Relaxed structures: F-43m NbRuSb(110) on P42/nmc HfO2(100)

2 cells of NbRuSb(110) on 3 of HfO2(100), with [001] along [011]; the film is strained by +2.6% and +0.4% in the plane and −1.4% along its normal. The learned potential PET-MAD placed the film on the substrate, for up to three pairs of terminations. DFT then relaxed up to 6 Å on each side of the interface, with the rest of the substrate held and the rest of the film rigid, and the same atoms of each slab alone.

The interface (33 Hf, 22 Nb, 66 O, 22 Ru and 22 Sb atoms), relaxed in r2SCAN+rVV10:
165
Lattice="3.5642 5.1523 0 -7.1284 5.1523 0 0 0 56" pbc="T T F"
O -5.347 6.063 7.034
O -1.782 6.063 7.034
O 1.782 6.063 7.034
O -1.783 3.343 7.1
O 1.781 3.343 7.1
O -1.783 8.495 7.1
Hf -0.001 2.046 7.375
Hf -3.565 7.199 7.375
Hf -0.001 7.199 7.375
Hf -5.346 4.676 8.639
Hf -1.782 4.676 8.639
Hf 1.782 4.676 8.639
O 0.001 0.693 8.887
O -3.565 3.313 8.933
O -0.001 3.313 8.933
O -3.563 5.846 8.887
O 0.001 5.846 8.887
O -3.565 8.465 8.933
O -5.348 4.135 10.7
O -1.784 4.135 10.7
O 1.78 4.135 10.7
O -1.782 1.568 10.856
Hf 0.002 2.522 10.866
O -5.346 6.72 10.856
O -1.782 6.72 10.856
Hf -3.562 7.675 10.866
Hf 0.002 7.675 10.866
O 0 1.038 12.539
O -3.564 3.615 12.539
O 0 3.614 12.539
Hf -5.346 5.152 12.539
Hf -1.782 5.152 12.539
Hf 1.782 5.152 12.539
O -3.564 6.191 12.539
O 0 6.191 12.539
O -3.564 8.767 12.539
O -1.782 1.538 14.321
Hf -3.564 2.576 14.321
Hf 0 2.576 14.321
O -5.346 4.114 14.321
O -1.782 4.114 14.321
O 1.782 4.114 14.321
O -5.346 6.69 14.321
O -1.782 6.69 14.321
Hf -3.564 7.728 14.321
O 0 1.038 16.103
O -3.564 3.615 16.103
O 0 3.614 16.103
Hf -5.346 5.152 16.103
Hf -1.782 5.152 16.103
Hf 1.782 5.152 16.103
O -3.564 6.191 16.103
O 0 6.191 16.103
O -3.564 8.767 16.103
O -1.782 1.538 17.885
Hf -3.564 2.576 17.885
Hf 0 2.576 17.885
O -5.346 4.114 17.885
O -1.782 4.114 17.885
O 1.782 4.114 17.885
O -5.346 6.69 17.885
O -1.782 6.69 17.885
Hf -3.564 7.728 17.885
O 0 1.038 19.668
O -3.564 3.615 19.668
O 0 3.614 19.668
Hf -5.346 5.152 19.668
Hf -1.782 5.152 19.668
Hf 1.782 5.152 19.668
O -3.564 6.191 19.668
O 0 6.191 19.668
O -3.564 8.767 19.668
O -5.368 6.721 21.31
Hf -3.537 2.563 21.413
Hf 0.022 2.591 21.413
O -1.885 4.152 21.412
Hf -3.588 7.661 21.407
O -1.733 1.522 21.489
O -5.22 4.137 21.481
O 1.73 4.111 21.51
O -1.78 6.703 21.502
O -0.378 3.473 23.219
O -3.712 6.182 23.245
O -3.44 8.765 23.178
O -3.468 3.534 23.289
Hf 1.92 5.139 23.328
O 0.046 6.044 23.256
O 0.217 1.004 23.394
Hf -5.264 4.895 23.389
Hf -1.795 4.996 23.368
O 1.712 3.688 24.687
O -1.854 6.461 24.838
Hf 0.055 2.448 24.933
Hf -0.034 7.443 24.919
Hf -3.519 7.656 24.875
O -1.724 1.282 25.018
O -1.701 8.931 25.114
O -1.781 3.824 25.302
O -5.217 6.487 25.49
Ru -1.091 1.264 27.296
Nb -1.984 3.683 27.31
Ru -4.622 3.67 27.392
Nb -5.562 6.13 27.404
Sb -0.231 6.142 27.521
Sb -3.813 8.912 27.519
Sb -0.218 2.379 29.518
Sb -3.748 4.928 29.536
Nb -1.965 7.516 29.538
Ru -1.096 4.897 29.635
Nb 1.573 4.942 29.56
Ru -4.681 7.455 29.56
Ru -1.102 1.035 31.667
Ru -4.673 3.623 31.677
Nb -1.993 3.624 31.687
Nb -5.56 6.192 31.665
Sb -0.208 6.248 31.722
Sb -3.78 8.798 31.692
Sb -0.219 2.359 33.831
Sb -3.783 4.936 33.831
Ru -1.108 4.902 33.83
Nb 1.564 4.911 33.829
Ru -4.672 7.478 33.83
Nb -2 7.487 33.829
Ru -1.108 1.038 35.975
Ru -4.672 3.614 35.975
Nb -2 3.623 35.974
Nb -5.564 6.199 35.974
Sb -0.219 6.224 35.975
Sb -3.783 8.8 35.975
Sb -0.219 2.359 38.12
Sb -3.783 4.936 38.12
Ru -1.108 4.902 38.12
Nb 1.564 4.911 38.119
Ru -4.672 7.478 38.12
Nb -2 7.487 38.119
Ru -1.108 1.038 40.265
Ru -4.672 3.614 40.265
Nb -2 3.623 40.264
Nb -5.564 6.199 40.264
Sb -0.219 6.224 40.265
Sb -3.783 8.8 40.265
Sb -0.219 2.359 42.411
Sb -3.783 4.936 42.411
Ru -1.108 4.902 42.41
Nb 1.564 4.911 42.409
Ru -4.672 7.478 42.41
Nb -2 7.487 42.409
Ru -1.107 1.031 44.524
Ru -4.671 3.607 44.524
Nb -2.008 3.612 44.523
Nb -5.572 6.188 44.523
Sb -0.222 6.216 44.572
Sb -3.786 8.792 44.572
Sb -0.21 2.373 46.631
Sb -3.774 4.949 46.631
Ru -1.138 4.854 46.705
Ru -4.702 7.43 46.705
Nb 1.584 4.923 46.762
Nb -1.98 7.499 46.762
Ru -1.096 1.044 48.659
Ru -4.661 3.62 48.659
Nb -2.04 3.57 48.688
Nb -5.605 6.146 48.688
Sb -0.276 6.139 48.979
Sb -3.84 8.715 48.979

The strained slab of F-43m NbRuSb(110) alone (22 Nb, 22 Ru and 22 Sb atoms), relaxed in r2SCAN+rVV10:
66
Lattice="3.5642 5.1523 0 -7.1284 5.1523 0 0 0 35.84" pbc="T T F"
Sb -0.391 6.08 7.022
Sb -3.955 8.656 7.022
Ru -1.172 1.052 7.368
Ru -4.736 3.628 7.368
Nb -2.103 3.585 7.357
Nb -5.667 6.161 7.357
Ru -1.204 4.853 9.325
Nb 1.523 4.93 9.272
Ru -4.768 7.429 9.325
Nb -2.041 7.506 9.272
Sb -0.273 2.372 9.409
Sb -3.837 4.948 9.409
Ru -1.176 1.027 11.508
Ru -4.741 3.603 11.508
Nb -2.077 3.597 11.513
Nb -5.642 6.173 11.513
Sb -0.293 6.204 11.469
Sb -3.857 8.781 11.469
Sb -0.288 2.346 13.633
Sb -3.852 4.923 13.633
Ru -1.177 4.889 13.633
Nb 1.496 4.898 13.632
Ru -4.741 7.465 13.633
Nb -2.069 7.474 13.632
Ru -1.177 1.025 15.778
Ru -4.741 3.601 15.778
Nb -2.069 3.61 15.777
Nb -5.633 6.186 15.777
Sb -0.288 6.211 15.778
Sb -3.852 8.787 15.778
Sb -0.288 2.346 17.923
Sb -3.852 4.923 17.923
Ru -1.177 4.889 17.923
Nb 1.496 4.898 17.922
Ru -4.741 7.465 17.923
Nb -2.069 7.474 17.922
Ru -1.177 1.025 20.068
Ru -4.741 3.601 20.068
Nb -2.069 3.61 20.067
Nb -5.633 6.186 20.067
Sb -0.288 6.211 20.068
Sb -3.852 8.787 20.068
Sb -0.288 2.346 22.213
Sb -3.852 4.923 22.213
Ru -1.177 4.889 22.213
Nb 1.496 4.898 22.212
Ru -4.741 7.465 22.213
Nb -2.069 7.474 22.212
Ru -1.176 1.018 24.326
Ru -4.74 3.594 24.326
Nb -2.077 3.599 24.326
Nb -5.641 6.175 24.326
Sb -0.291 6.203 24.375
Sb -3.855 8.779 24.375
Sb -0.279 2.359 26.433
Sb -3.843 4.936 26.433
Ru -1.207 4.841 26.508
Ru -4.771 7.417 26.508
Nb 1.515 4.91 26.565
Nb -2.049 7.486 26.565
Ru -1.165 1.031 28.461
Ru -4.729 3.607 28.461
Nb -2.109 3.556 28.491
Nb -5.673 6.133 28.491
Sb -0.345 6.126 28.781
Sb -3.909 8.702 28.781
